Relaxed structures: P-6m2 WN(10-10) on Pnma CaZrO3(010)

4 cells of WN(10-10) on 1 of CaZrO3(010), with [1-210] along [001]; the film is strained by −0.2% and −2.1% in the plane and +1.1% along its normal. The learned potential PET-MAD placed the film on the substrate, for up to three pairs of terminations. DFT then relaxed up to 6 Å on each side of the interface, with the rest of the substrate held and the rest of the film rigid, and the same atoms of each slab alone.

The interface (10 Ca, 20 N, 30 O, 20 W and 10 Zr atoms), relaxed in r2SCAN+rVV10:
90
Lattice="5.572 0 0 0 5.7655 0 0 0 44.8" pbc="T T F"
O 3.321 2.58 7.077
O 5.037 5.459 7.078
Ca 2.929 0.346 7.256
Ca 5.432 3.229 7.257
O 1.045 1.763 8.597
O 1.741 4.645 8.595
Zr 0.021 0.01 9.013
Zr 2.767 2.892 9.013
O 3.823 1.065 9.436
O 4.538 3.946 9.433
O 0.596 0.247 11.055
Ca 5.514 2.579 11.061
O 2.19 3.131 11.055
Ca 2.843 5.461 11.061
O 3.882 1.151 12.585
O 4.475 4.034 12.585
Zr 0 0 13.039
Zr 2.786 2.883 13.039
O 1.096 1.732 13.493
O 1.69 4.615 13.493
Ca 2.711 0.302 15.039
O 3.383 2.644 15.039
Ca 0.075 3.185 15.039
O 4.975 5.527 15.039
O 1.096 1.732 16.584
O 1.69 4.615 16.584
Zr 0 0 17.039
Zr 2.786 2.883 17.039
O 3.882 1.151 17.493
O 4.475 4.034 17.493
O 0.597 0.239 19.038
Ca 5.497 2.581 19.038
O 2.189 3.122 19.038
Ca 2.861 5.464 19.038
O 3.888 1.156 20.565
O 4.471 4.039 20.564
Zr 2.795 2.88 21.032
Zr 5.563 5.762 21.031
O 1.113 1.719 21.473
O 1.674 4.602 21.473
Ca 2.677 0.28 23.019
O 3.447 2.661 23.038
Ca 0.109 3.162 23.02
O 4.912 5.544 23.037
O 1.276 1.597 24.411
O 1.513 4.481 24.41
Zr 0.023 0.075 24.978
Zr 2.764 2.958 24.979
O 4.116 1.403 25.563
O 4.245 4.285 25.562
N 0.091 2.838 27.232
N 2.713 2.852 27.195
N 0.078 5.735 27.194
N 2.701 5.72 27.232
W 4.176 1.402 27.739
W 4.187 4.284 27.739
W 1.397 1.402 27.993
W 1.394 4.285 27.993
N 4.181 2.852 29.499
N 4.183 5.734 29.499
N 1.402 2.851 29.634
N 1.39 5.734 29.633
W 2.815 1.408 30.362
W 5.547 1.411 30.362
W 2.817 4.294 30.362
W 5.548 4.291 30.362
N 0.003 2.847 32.016
N 2.789 2.847 32.016
N 0.003 5.73 32.016
N 2.789 5.73 32.016
W 1.396 1.406 32.857
W 4.182 1.406 32.857
W 1.396 4.289 32.857
W 4.182 4.289 32.857
N 1.396 2.849 34.494
N 4.182 2.849 34.494
N 1.396 5.731 34.494
N 4.182 5.731 34.494
W 0.002 1.407 35.35
W 2.788 1.407 35.35
W 0.002 4.29 35.35
W 2.788 4.29 35.35
N 0.004 2.845 37.013
N 2.79 2.845 37.013
N 0.004 5.728 37.013
N 2.79 5.728 37.013
W 1.397 1.404 37.746
W 4.183 1.404 37.746
W 1.397 4.286 37.746
W 4.183 4.286 37.746

The strained slab of P-6m2 WN(10-10) alone (20 N and 20 W atoms), relaxed in r2SCAN+rVV10:
40
Lattice="5.572 0 0 0 5.7655 0 0 0 24" pbc="T T F"
N 0.002 2.84 6.708
N 2.788 2.84 6.708
N 0.002 5.723 6.708
N 2.788 5.722 6.708
W 1.395 1.398 7.432
W 4.181 1.398 7.432
W 1.395 4.281 7.432
W 4.181 4.281 7.432
N 1.395 2.84 9.098
N 4.181 2.84 9.097
N 1.395 5.723 9.098
N 4.181 5.723 9.097
W 0.002 1.398 9.884
W 2.788 1.399 9.884
W 0.002 4.281 9.884
W 2.788 4.282 9.884
N 0.002 2.839 11.54
N 2.788 2.839 11.54
N 0.002 5.722 11.54
N 2.788 5.722 11.54
W 1.395 1.398 12.381
W 4.181 1.398 12.381
W 1.395 4.281 12.381
W 4.181 4.281 12.381
N 1.395 2.841 14.018
N 4.181 2.841 14.018
N 1.395 5.723 14.018
N 4.181 5.723 14.018
W 0.001 1.399 14.874
W 2.788 1.399 14.874
W 0.001 4.282 14.874
W 2.788 4.282 14.874
N 0.004 2.837 16.536
N 2.79 2.837 16.536
N 0.004 5.72 16.536
N 2.79 5.72 16.536
W 1.396 1.396 17.27
W 4.182 1.396 17.27
W 1.396 4.278 17.27
W 4.182 4.278 17.27

The interface (10 Ca, 20 N, 30 O, 20 W and 10 Zr atoms), relaxed in r2SCAN+rVV10:
90
Lattice="5.572 0 0 0 5.7655 0 0 0 44.8" pbc="T T F"
O 4.512 3.982 6.849
O 3.847 1.101 6.851
Zr 5.446 0.007 7.274
Zr 2.91 2.891 7.274
O 1.19 1.575 7.63
O 1.596 4.459 7.63
Ca 2.647 0.253 9.069
Ca 0.138 3.135 9.07
O 3.409 2.646 9.186
O 4.949 5.529 9.186
O 1.104 1.714 10.71
O 1.682 4.597 10.709
Zr 2.782 2.864 11.193
Zr 0.004 5.747 11.195
O 3.882 1.151 11.638
O 4.475 4.034 11.638
O 0.597 0.239 13.183
Ca 5.497 2.581 13.183
O 2.189 3.122 13.183
Ca 2.861 5.464 13.183
O 3.882 1.151 14.729
O 4.475 4.034 14.729
Zr 0 0 15.183
Zr 2.786 2.883 15.183
O 1.096 1.732 15.637
O 1.69 4.615 15.637
Ca 2.711 0.302 17.182
O 3.383 2.644 17.182
Ca 0.075 3.185 17.182
O 4.975 5.527 17.182
O 1.096 1.732 18.728
O 1.69 4.615 18.728
Zr 0 0 19.182
Zr 2.786 2.883 19.182
O 3.882 1.151 19.636
O 4.475 4.034 19.636
O 0.593 0.225 21.175
Ca 5.506 2.57 21.196
O 2.194 3.108 21.175
Ca 2.853 5.452 21.196
O 3.849 1.08 22.822
O 4.512 3.963 22.823
Zr 2.747 2.853 23.177
Zr 0.041 5.736 23.177
O 1.011 1.775 23.537
O 1.778 4.658 23.536
Ca 2.849 0.264 25.074
Ca 5.512 3.147 25.075
O 3.127 2.617 25.2
O 5.234 5.5 25.2
N 1.427 1.095 27.073
N 1.364 3.979 27.073
W 2.81 2.585 27.218
W 5.552 5.467 27.218
N 4.127 1.09 27.269
N 4.237 3.972 27.269
W 0.021 2.495 28.127
W 2.771 5.378 28.127
N 0.007 1.042 29.692
N 2.782 0.969 29.724
N 0.011 3.852 29.724
N 2.786 3.924 29.692
W 1.402 2.445 30.485
W 4.194 2.445 30.485
W 1.391 5.327 30.485
W 4.171 5.328 30.485
N 1.397 0.998 32.117
N 4.183 0.998 32.117
N 1.397 3.881 32.117
N 4.183 3.881 32.117
W 0.004 2.44 32.958
W 2.79 2.44 32.958
W 0.004 5.323 32.958
W 2.79 5.323 32.958
N 0.004 0.999 34.595
N 2.79 0.999 34.595
N 0.004 3.882 34.595
N 2.79 3.882 34.595
W 1.396 2.441 35.451
W 4.182 2.441 35.451
W 1.396 5.323 35.451
W 4.182 5.323 35.451
N 1.398 0.996 37.113
N 4.184 0.996 37.113
N 1.398 3.879 37.113
N 4.184 3.879 37.113
W 0.005 2.437 37.847
W 2.791 2.437 37.847
W 0.005 5.32 37.847
W 2.791 5.32 37.847
